Relaxed structures: Fm-3m Ag(110) on R-3m SrZrN2(10-14)

6 cells of Ag(110) on 3 of SrZrN2(10-14), with [1-1-1] along [20-2-1]; the film is strained by +1.1% and +0.1% in the plane and −0.3% along its normal. The learned potential PET-MAD placed the film on the substrate, for up to three pairs of terminations. DFT then relaxed up to 6 Å on each side of the interface, with the rest of the substrate held and the rest of the film rigid, and the same atoms of each slab alone.

The interface (Ag48N60Sr30Zr30), relaxed in r2SCAN+rVV10:
168
Lattice="0 7.0762 0 -10.1092 0 0 0 0 48" pbc="T T F"
Sr -8.425 6.736 6.639
Sr -5.055 6.736 6.639
Sr -1.685 6.736 6.639
N -6.747 1.75 6.861
N -3.377 1.75 6.861
N -0.007 1.75 6.861
Zr -8.423 3.191 7.07
Zr -5.053 3.191 7.07
Zr -1.683 3.191 7.07
N -6.745 4.767 7.079
N -3.376 4.767 7.079
N -0.006 4.767 7.079
N -8.426 3.311 9.15
N -5.057 3.311 9.15
N -1.687 3.311 9.15
Sr -10.108 1.275 9.311
Sr -6.738 1.275 9.311
Sr -3.368 1.275 9.311
Zr -6.74 4.92 9.272
Zr -3.371 4.92 9.272
Zr -0.001 4.92 9.272
N -8.426 6.377 9.435
N -5.056 6.377 9.435
N -1.687 6.377 9.435
N -6.74 4.934 11.565
N -3.37 4.934 11.565
N 0 4.934 11.565
Sr -8.424 2.919 11.727
Sr -5.055 2.919 11.727
Sr -1.685 2.919 11.727
Zr -8.424 6.458 11.727
Zr -5.055 6.458 11.727
Zr -1.685 6.458 11.727
N -6.74 0.905 11.888
N -3.37 0.905 11.888
N 0 0.905 11.888
N -8.424 6.538 14.003
N -5.055 6.538 14.003
N -1.685 6.538 14.003
Zr -6.74 0.986 14.164
Zr -3.37 0.986 14.164
Zr 0 0.986 14.164
Sr -6.74 4.524 14.164
Sr -3.37 4.524 14.164
Sr 0 4.524 14.164
N -8.424 2.51 14.325
N -5.055 2.51 14.325
N -1.685 2.51 14.325
N -6.74 1.067 16.44
N -3.37 1.067 16.44
N 0 1.067 16.44
Zr -8.424 2.591 16.602
Zr -5.055 2.591 16.602
Zr -1.685 2.591 16.602
Sr -8.424 6.129 16.602
Sr -5.055 6.129 16.602
Sr -1.685 6.129 16.602
N -6.74 4.115 16.763
N -3.37 4.115 16.763
N 0 4.115 16.763
N -8.424 2.671 18.878
N -5.055 2.671 18.878
N -1.685 2.671 18.878
Sr -6.74 0.657 19.039
Sr -3.37 0.657 19.039
Sr 0 0.657 19.039
Zr -6.74 4.195 19.039
Zr -3.37 4.195 19.039
Zr 0 4.195 19.039
N -8.424 5.719 19.2
N -5.055 5.719 19.2
N -1.685 5.719 19.2
N -6.74 4.276 21.315
N -3.37 4.276 21.315
N 0 4.276 21.315
Sr -8.424 2.262 21.477
Sr -5.055 2.262 21.477
Sr -1.685 2.262 21.477
Zr -8.424 5.8 21.477
Zr -5.055 5.8 21.477
Zr -1.685 5.8 21.477
N -6.74 0.248 21.638
N -3.37 0.248 21.638
N 0 0.248 21.638
N -8.424 5.881 23.753
N -5.055 5.881 23.753
N -1.685 5.881 23.753
Zr -6.74 0.329 23.914
Zr -3.37 0.329 23.914
Zr 0 0.329 23.914
Sr -6.74 3.867 23.914
Sr -3.37 3.867 23.914
Sr 0 3.867 23.914
N -8.424 1.853 24.075
N -5.055 1.853 24.075
N -1.685 1.853 24.075
N -10.102 0.422 26.182
N -6.741 0.426 26.206
N -3.374 0.407 26.197
Zr -8.435 1.867 26.341
Sr -8.433 5.527 26.338
Zr -5.056 1.881 26.366
Zr -1.674 1.863 26.366
Sr -5.057 5.511 26.373
Sr -1.67 5.53 26.386
N -10.104 3.47 26.481
N -6.736 3.478 26.51
N -3.371 3.495 26.528
N -5.027 2.017 28.545
N -1.702 2.021 28.505
N -8.445 2.033 28.568
Zr -3.336 3.503 28.613
Zr -10.074 3.56 28.575
Zr -6.79 3.581 28.603
N -8.426 5.002 28.736
N -5.094 5.027 28.887
N -1.652 5.013 28.894
Sr -3.395 0.03 28.989
Sr -6.731 0.102 28.955
Sr -10.101 0.067 29.174
Ag -1.094 4.764 31.17
Ag -5.584 4.905 31.159
Ag -9.131 2.409 31.33
Ag -4.202 2.372 31.383
Ag -7.548 0.082 31.76
Ag -2.468 0.107 31.765
Ag -6.652 2.549 32.734
Ag -1.577 2.499 32.739
Ag -8.466 4.759 32.701
Ag -10.07 0.075 32.82
Ag -5.021 0.092 32.846
Ag -3.365 4.757 32.87
Ag -9.216 2.457 34.236
Ag -5.913 4.832 34.172
Ag -0.813 4.825 34.189
Ag -4.158 2.443 34.267
Ag -7.551 0.097 34.42
Ag -2.488 0.091 34.43
Ag -10.079 0.099 35.718
Ag -5.031 0.092 35.725
Ag -6.687 2.49 35.685
Ag -1.624 2.489 35.685
Ag -8.415 4.797 35.684
Ag -3.361 4.796 35.725
Ag -7.553 0.103 37.172
Ag -2.498 0.103 37.172
Ag -9.238 2.462 37.172
Ag -4.183 2.462 37.172
Ag -5.868 4.821 37.172
Ag -0.813 4.821 37.172
Ag -10.081 0.102 38.586
Ag -5.026 0.102 38.586
Ag -6.711 2.461 38.586
Ag -1.657 2.461 38.586
Ag -8.396 4.82 38.586
Ag -3.341 4.82 38.586
Ag -7.555 0.101 40.085
Ag -2.501 0.101 40.085
Ag -9.24 2.459 40.085
Ag -4.185 2.459 40.085
Ag -5.87 4.818 40.085
Ag -0.816 4.818 40.085
Ag -10.085 0.101 41.391
Ag -5.03 0.101 41.391
Ag -6.715 2.459 41.391
Ag -1.66 2.459 41.391
Ag -8.4 4.818 41.391
Ag -3.345 4.818 41.391

The strained slab of Fm-3m Ag(110) alone (Ag48), relaxed in r2SCAN+rVV10:
48
Lattice="0 7.0762 0 -10.1092 0 0 0 0 23.04" pbc="T T F"
Ag -7.553 0.132 6.579
Ag -2.5 0.121 6.58
Ag -9.238 2.479 6.585
Ag -4.187 2.482 6.582
Ag -5.869 4.844 6.579
Ag -0.815 4.838 6.581
Ag -10.079 0.119 7.888
Ag -5.024 0.123 7.886
Ag -6.71 2.484 7.887
Ag -1.657 2.479 7.887
Ag -8.393 4.843 7.883
Ag -3.34 4.838 7.887
Ag -7.549 0.123 9.39
Ag -2.496 0.123 9.391
Ag -9.236 2.482 9.392
Ag -4.181 2.481 9.391
Ag -5.865 4.84 9.388
Ag -0.811 4.84 9.39
Ag -10.076 0.122 10.797
Ag -5.022 0.122 10.797
Ag -6.707 2.482 10.797
Ag -1.653 2.481 10.798
Ag -8.392 4.84 10.796
Ag -3.338 4.841 10.797
Ag -7.548 0.122 12.242
Ag -2.494 0.122 12.242
Ag -9.233 2.48 12.242
Ag -4.178 2.48 12.242
Ag -5.863 4.839 12.242
Ag -0.809 4.839 12.242
Ag -10.076 0.12 13.656
Ag -5.022 0.12 13.656
Ag -6.707 2.479 13.656
Ag -1.652 2.479 13.656
Ag -8.391 4.838 13.656
Ag -3.337 4.838 13.656
Ag -7.551 0.119 15.155
Ag -2.496 0.119 15.155
Ag -9.235 2.478 15.155
Ag -4.181 2.478 15.155
Ag -5.866 4.836 15.155
Ag -0.811 4.836 15.155
Ag -10.08 0.119 16.461
Ag -5.025 0.119 16.461
Ag -6.71 2.478 16.461
Ag -1.656 2.478 16.461
Ag -8.395 4.836 16.461
Ag -3.341 4.836 16.461
